Relaxed structures from a DFT study of the reaction HCN* → CN* + H* on Al/Ni-terminated NiAl(110) precovered with 7.5 Al(CH3) per nm²

They can include metastable forms and reference structures, such as a clean host or a free molecule. Learned potentials proposed many of the starting structures, and made any amorphous part.

A slab (Al39C7H21Ni32), relaxed in rev-vdW-DF2 with the first 32 atoms held:
99
Lattice="9.9787 0 0 -3.3262 9.408 0 0 0 25" pbc="T T F"
Ni 0 0 6
Al 2.495 0 6
Ni 4.989 0 6
Al 7.484 0 6
Al -0.832 2.352 6
Ni 1.663 2.352 6
Al 4.158 2.352 6
Ni 6.652 2.352 6
Ni -1.663 4.704 6
Al 0.832 4.704 6
Ni 3.326 4.704 6
Al 5.821 4.704 6
Al -2.495 7.056 6
Ni 0 7.056 6
Al 2.495 7.056 6
Ni 4.989 7.056 6
Al 0.832 1.176 8.037
Ni 3.326 1.176 8.037
Al 5.821 1.176 8.037
Ni 8.316 1.176 8.037
Ni 0 3.528 8.037
Al 2.495 3.528 8.037
Ni 4.989 3.528 8.037
Al 7.484 3.528 8.037
Al -0.832 5.88 8.037
Ni 1.663 5.88 8.037
Al 4.158 5.88 8.037
Ni 6.653 5.88 8.037
Ni -1.663 8.232 8.037
Al 0.832 8.232 8.037
Ni 3.326 8.232 8.037
Al 5.821 8.232 8.037
Al 0.82 4.689 10.015
Ni 3.316 4.699 10.006
Ni 0 7.05 10.007
Al 2.479 7.035 9.978
Ni 5.016 0.016 10.055
Al 7.523 0.057 10.102
Ni 1.655 2.323 10.066
Al 9.123 2.318 10.128
Al 4.15 2.354 10.05
Al 5.812 4.72 10.06
Ni 8.289 4.688 10.06
Al -2.489 7.057 10.057
Ni 4.996 7.093 10.058
Al -0.818 9.406 10.069
Ni 6.623 2.383 10.151
Ni -3.294 9.394 10.169
Ni 1.657 5.875 11.924
Ni 3.269 8.156 11.888
Ni 0.049 3.598 11.96
Ni 4.915 3.572 12.045
Ni 3.356 1.198 12.084
Al 2.464 3.582 12.11
Al -0.772 5.87 12.091
Al 4.106 5.903 12.077
Ni 6.657 5.9 12.075
Ni -1.605 8.191 12.074
Al 0.869 8.197 12.085
Al 5.821 1.128 12.164
Al 0.847 1.267 12.176
Al 7.56 3.567 12.161
Al 5.767 8.202 12.181
Ni 8.32 1.173 12.609
Al 2.536 0.011 13.997
Al 4.196 2.371 14.036
Al 5.807 4.731 13.983
Al -2.464 7.046 14.021
Al 3.728 8.855 14.023
Al 9.743 0.358 14.423
Al 7.111 2.275 14.434
H -0.604 6.13 15.511
H 2.815 3.865 15.602
H 4.058 5.7 15.562
C 3.199 2.839 15.701
C 5.118 5.445 15.708
C -1.683 6.274 15.686
H 2.334 2.176 15.847
H 0.446 8.039 15.775
C 0.036 9.058 15.769
H 7.868 5.29 15.919
H 2.676 7.509 15.918
C 3.372 8.361 15.907
H 4.19 0.342 15.977
H 5.64 6.359 16.024
C -0.066 0.437 16.411
C 7.393 2.604 16.383
H 4.287 8.058 16.431
H 5.173 4.726 16.536
H 2.907 9.181 16.47
H 3.819 2.788 16.609
H 8.43 2.925 16.562
H -1.801 6.912 16.574
H -0.679 9.143 16.598
H 0.46 1.352 16.726
H 6.724 3.39 16.758
H -2.824 8.98 16.782
H 8.927 0.426 16.89
H 7.206 1.695 16.973
